Relaxed structures from a DFT study of Y on Ti's site in SrTiO3 (I4/mcm)

They can include metastable forms, forms that only their symmetry keeps from distorting, and reference structures, such as a clean host or a free molecule. Many lattices were held, and may come from another functional. Learned potentials proposed many of the starting structures, and made any amorphous part.

A supercell with the defect (78 O, 26 Sr, 25 Ti and 1 Y atoms, charge -1), relaxed in r2SCAN:
130
Lattice="11.0356 -5.5178 0 8.2767 8.2767 3.913 -2.7588 2.759 11.7386" pbc="T T T"
O 8.422 -2.7 1.946
O 5.411 -0.047 1.931
Sr 5.527 2.747 1.948
Sr 11.04 -2.822 2.011
Sr 2.78 -0.023 1.965
Sr 8.201 -0.016 1.986
O 2.916 2.702 1.956
O 10.748 -0.122 2.102
O 12.339 1.43 3.747
O 6.955 -1.344 3.84
O 12.49 -1.347 3.825
O 1.324 1.418 3.827
O 6.833 1.423 3.759
O 6.966 4.203 3.81
O 12.489 4.201 3.832
O 6.807 6.961 3.822
O 9.597 -4.216 3.938
Ti 8.296 -2.748 3.904
Ti 5.506 -0.006 3.929
Ti 11.039 0.005 3.922
Ti 8.282 2.743 3.909
Ti 2.774 2.757 3.893
Ti 13.818 2.764 3.886
Ti 5.546 5.521 3.904
Ti 11.035 5.528 3.914
O 9.532 6.741 3.94
O 4.198 -1.449 3.998
O 4.081 1.288 3.985
O 9.578 1.303 4.045
O 15.079 1.271 3.95
O 4.21 4.045 3.97
O 9.738 4.032 3.982
O 9.701 -1.482 4.126
O 15.255 4.001 4.079
Sr 2.741 0.001 5.844
O 5.67 0.033 5.841
O 8.094 2.739 5.815
O 13.642 2.695 5.849
Sr 11.049 2.754 5.837
O 5.616 5.512 5.841
Sr 8.265 5.511 5.836
O 11.176 5.569 5.83
O 8.132 -2.845 5.863
Sr 11.059 -2.769 5.871
Sr 8.268 -0.013 5.869
O 11.222 -0.01 5.878
Sr 13.815 -0.011 5.858
O 2.669 2.731 5.853
Sr 5.503 2.749 5.853
Sr 16.581 2.74 5.862
Sr 13.789 5.497 5.87
O 8.193 8.244 5.853
O 9.733 1.421 7.641
O 9.612 4.209 7.575
O 9.58 -1.312 7.707
O 15.232 1.439 7.702
O 4.235 1.453 7.747
O 4.073 4.198 7.724
O 15.116 4.175 7.687
Ti 8.284 -2.782 7.795
Ti 5.496 -0.024 7.831
Ti 11.037 0.002 7.796
Ti 2.74 2.739 7.808
Ti 8.279 2.74 7.781
Ti 13.815 2.751 7.783
O 12.358 4.07 7.849
Ti 5.51 5.506 7.818
Ti 11.024 5.49 7.812
O 9.716 6.944 7.756
Ti 8.282 8.268 7.811
O 6.83 -1.474 7.86
O 1.473 1.282 7.871
O 6.972 1.3 7.939
O 12.481 1.304 7.933
O 1.317 4.043 7.88
O 6.829 4.077 7.88
O 6.954 6.829 7.872
O 8.571 2.827 9.596
O 5.325 -0.16 9.74
Sr 8.281 -0.055 9.739
Sr 5.446 2.783 9.7
Sr 11.118 2.762 9.723
O 10.899 5.433 9.743
O 5.356 5.551 9.737
Sr 8.28 5.558 9.7
Sr 5.505 8.28 9.743
O 8.374 -2.75 9.766
Sr 2.731 0 9.761
O 10.929 -0.042 9.76
O 2.871 2.745 9.755
Sr 0.003 2.752 9.751
O 13.904 2.776 9.759
Sr 2.75 5.512 9.757
Sr 13.801 5.523 9.75
O 8.363 8.275 9.757
O 6.613 1.414 11.444
O 12.34 7 11.52
O 1.255 1.472 11.606
O 12.293 1.483 11.641
O 1.518 4.209 11.643
O 6.978 4.437 11.571
O 6.742 7.076 11.638
O 7.001 -1.31 11.674
Ti 5.493 -0.014 11.723
Ti 11.063 -0.023 11.719
Ti 2.756 2.74 11.731
Y 8.279 2.743 11.721
Ti -2.723 2.767 11.721
Ti 13.807 2.766 11.721
O 12.593 4.28 11.651
Ti 5.498 5.527 11.727
Ti 11.064 5.515 11.734
Ti 8.249 8.255 11.726
O 7.023 9.775 11.664
O 9.557 1.027 11.849
O 3.971 1.209 11.783
O -1.218 3.918 11.796
O 4.253 4.007 11.793
O 15.304 4.009 11.828
O 3.993 6.792 11.786
O 9.556 6.791 11.76
O 9.958 4.058 11.957
Sr 11.114 2.722 13.745
O 13.685 2.741 13.677
O 5.625 5.527 13.67
Sr 13.827 5.498 13.687
Sr 8.275 5.558 13.702
O 11.229 5.639 13.688
O 8.183 8.234 13.664
Sr 5.522 8.265 13.693
